Relaxed structures: C2/m Zn2V2O7(021) on F-43m GaP(110)

1 cell of Zn2V2O7(021) on 2 of GaP(110), with [100] along [1-1-2]; the film is strained by +3.4% and −2.4% in the plane and −0.3% along its normal. The learned potential PET-MAD placed the film on the substrate, for up to three pairs of terminations. DFT then relaxed up to 6 Å on each side of the interface, with the rest of the substrate held and the rest of the film rigid, and the same atoms of each slab alone.

The interface (20 Ga, 42 O, 20 P, 12 V and 12 Zn atoms), relaxed in r2SCAN+rVV10:
106
Lattice="3.8427 5.4344 0 -3.8427 5.4344 0 0 0 51.2" pbc="T T F"
P -0.006 1.202 6.811
P -0.006 6.637 6.811
Ga -1.927 7.773 7.412
Ga 1.916 7.773 7.412
Ga -0.001 0.001 8.861
P -1.923 4.078 8.947
P 1.919 4.078 8.947
Ga -0.001 5.435 8.861
P -0.001 1.336 10.838
P -0.001 6.77 10.838
Ga -1.92 8.138 10.875
Ga 1.922 8.138 10.875
Ga 0 0 12.774
P -1.921 4.076 12.774
P 1.921 4.076 12.774
Ga 0 5.434 12.774
P 0 1.359 14.695
Ga -1.921 2.717 14.695
Ga 1.921 2.717 14.695
P 0 6.793 14.695
Ga 0 0 16.617
P -1.921 4.076 16.617
P 1.921 4.076 16.617
Ga 0 5.434 16.617
P 0 1.359 18.538
Ga -1.921 2.717 18.538
Ga 1.921 2.717 18.538
P 0 6.793 18.538
Ga -0.001 10.841 20.382
P -1.933 4.06 20.507
P 1.933 4.06 20.483
Ga 0 5.421 20.483
P -0.023 1.425 22.179
Ga -1.887 8.077 22.389
P 0.026 6.738 22.46
Ga 1.892 8.186 22.517
Ga -3.776 5.465 23.987
P 2.001 4.095 24.261
Ga -0.059 5.239 24.291
P -2.034 4.036 24.536
O -0.036 1.59 25.062
O 2.112 3.457 25.782
O 0.274 5.857 26.09
V 0.066 1.608 26.742
Zn -0.652 7.408 26.755
Zn -2.006 4.293 27.124
V 1.312 4.725 27.142
O -2.229 6.302 27.14
O 2.712 5.952 27.184
O -0.239 3.286 27.323
O 0.336 8.623 27.83
O 1.37 4.593 28.805
O -1.804 4.529 29.294
Zn -0.245 3.274 29.634
V 0.434 8.42 29.622
O 0.385 1.412 29.727
O -0.766 7.097 29.798
O 1.805 7.535 30.118
V -2.064 6.018 30.217
Zn 2.161 5.602 30.36
O -0.218 9.642 30.648
O 0.511 4.361 31.106
O -2.097 5.784 31.914
O 2.368 5.798 32.386
Zn 0.055 9.906 32.696
V 0.581 4.087 32.786
O 0.551 7.999 32.946
O -0.674 2.909 33.092
O 1.955 3.232 33.257
V 1.931 7.143 33.407
Zn -1.374 6.763 33.501
O 0.167 5.441 33.809
O -3.055 5.454 34.276
O 2.022 6.877 35.084
O -1.198 6.891 35.556
Zn 0.332 5.564 35.866
V -2.986 5.18 35.956
O 0.827 3.658 36.116
O -0.398 9.436 36.263
O -1.612 4.325 36.427
V -1.635 8.236 36.577
Zn -1.098 2.421 36.671
O 0.443 1.099 36.979
O 1.064 6.547 37.447
O -1.545 7.969 38.255
O -0.83 2.661 38.71
Zn 0.638 1.272 39.036
V 1.077 6.25 39.117
O -2.757 4.753 39.165
O -0.189 5.146 39.578
O 2.481 5.457 39.587
V -1.447 3.906 39.734
Zn -0.949 8.932 39.932
O 0.755 7.708 40.013
O 1.436 2.149 40.631
O -1.444 3.709 41.477
O -0.445 9.225 41.905
Zn 0.942 7.864 42.053
V 1.098 1.985 42.324
O -0.33 1.094 42.433
Zn -0.471 4.966 42.609
O 1.095 6.087 42.596
V 2.541 4.97 42.92
O 0.97 3.605 43.019
O -1.571 6.481 43.054
O 2.997 4.811 44.415

The strained slab of C2/m Zn2V2O7(021) alone (42 O, 12 V and 12 Zn atoms), relaxed in r2SCAN+rVV10:
66
Lattice="3.8427 5.4344 0 -3.8427 5.4344 0 0 0 33.6" pbc="T T F"
O -0.172 2.037 7.064
O 1.865 3.245 8.462
O 0.542 5.799 8.452
V 0.286 1.881 8.559
O -2.114 6.197 8.877
Zn -0.551 7.322 8.871
O 3.159 5.756 9.053
V 1.73 4.862 9.163
Zn -1.958 4.418 9.418
O -0.554 3.064 9.573
O 0.431 8.579 10.001
O 1.407 4.697 10.859
O -1.778 4.568 11.471
Zn -0.064 3.357 11.556
V 0.441 8.385 11.746
O 0.355 1.398 11.889
O -0.815 7.132 11.899
O 1.748 7.531 12.319
Zn 2.191 5.584 12.45
V -2.083 6.035 12.361
O -0.184 9.622 12.776
O 0.533 4.321 13.224
O -2.076 5.743 14.032
O 2.39 5.757 14.504
Zn 0.077 9.865 14.814
V 0.602 4.047 14.904
O 0.573 7.959 15.063
O -0.652 2.868 15.21
O 1.976 3.192 15.375
V 1.953 7.103 15.525
Zn -1.353 6.722 15.619
O 0.189 5.4 15.927
O -3.034 5.414 16.394
O 2.043 6.836 17.202
O -1.177 6.85 17.674
Zn 0.353 5.524 17.984
V -2.964 5.14 18.074
O 0.849 3.618 18.234
O -0.376 9.396 18.38
O -1.591 4.285 18.545
V -1.614 8.196 18.695
Zn -1.076 2.381 18.789
O 0.465 1.059 19.097
O 1.085 6.507 19.564
O -1.524 7.929 20.372
O -0.809 2.621 20.828
Zn 0.66 1.232 21.154
V 1.098 6.209 21.235
O -2.736 4.712 21.283
O -0.167 5.105 21.696
O 2.503 5.417 21.705
V -1.426 3.866 21.852
Zn -0.928 8.892 22.05
O 0.776 7.667 22.131
O 1.457 2.109 22.749
O -1.423 3.668 23.595
O -0.424 9.184 24.023
Zn 0.963 7.823 24.171
V 1.119 1.944 24.442
O -0.309 1.054 24.55
Zn -0.45 4.926 24.727
O 1.116 6.047 24.714
V 2.562 4.929 25.038
O 0.991 3.565 25.137
O -1.55 6.44 25.172
O 3.018 4.771 26.533
